Relaxed crystal structures

Cs2NaPbF6 (Fm-3m), relaxed in r2SCAN:
{"group": "Fm-3m", "cell": {"a": 9.108}, "sites": [["Cs", "8c", 0.25, 0.25, 0.25], ["Na", "4a", 0, 0, 0], ["Pb", "4b", 0.5, 0.5, 0.5], ["F", "24e", 0.2533, 0, 0]]}

Cs2NaAgF6 (Fm-3m), relaxed in r2SCAN:
{"group": "Fm-3m", "cell": {"a": 8.848}, "sites": [["Cs", "8c", 0.25, 0.25, 0.25], ["Na", "4a", 0, 0, 0], ["Ag", "4b", 0.5, 0.5, 0.5], ["F", "24e", 0.2635, 0, 0]]}

Cs2NaRuF6 (Fm-3m), relaxed in r2SCAN:
{"group": "Fm-3m", "cell": {"a": 8.752}, "sites": [["Cs", "8c", 0.25, 0.25, 0.25], ["Na", "4a", 0, 0, 0], ["Ru", "4b", 0.5, 0.5, 0.5], ["F", "24e", 0.2693, 0, 0]]}

Rb2NaYbF6 (Fm-3m), relaxed in r2SCAN:
{"group": "Fm-3m", "cell": {"a": 8.771}, "sites": [["Rb", "8c", 0.25, 0.25, 0.25], ["Na", "4a", 0, 0, 0], ["Yb", "4b", 0.5, 0.5, 0.5], ["F", "24e", 0.2571, 0, 0]]}

Rb2NaYbF6 (Fm-3m), relaxed in HSE06:
{"group": "Fm-3m", "cell": {"a": 8.88}, "sites": [["Rb", "8c", 0.25, 0.25, 0.25], ["Na", "4a", 0, 0, 0], ["Yb", "4b", 0.5, 0.5, 0.5], ["F", "24e", 0.2593, 0, 0]]}

Rb2NaYbF6 (Fm-3m), relaxed in PBEsol:
{"group": "Fm-3m", "cell": {"a": 8.789}, "sites": [["Rb", "8c", 0.25, 0.25, 0.25], ["Na", "4a", 0, 0, 0], ["Yb", "4b", 0.5, 0.5, 0.5], ["F", "24e", 0.2579, 0, 0]]}
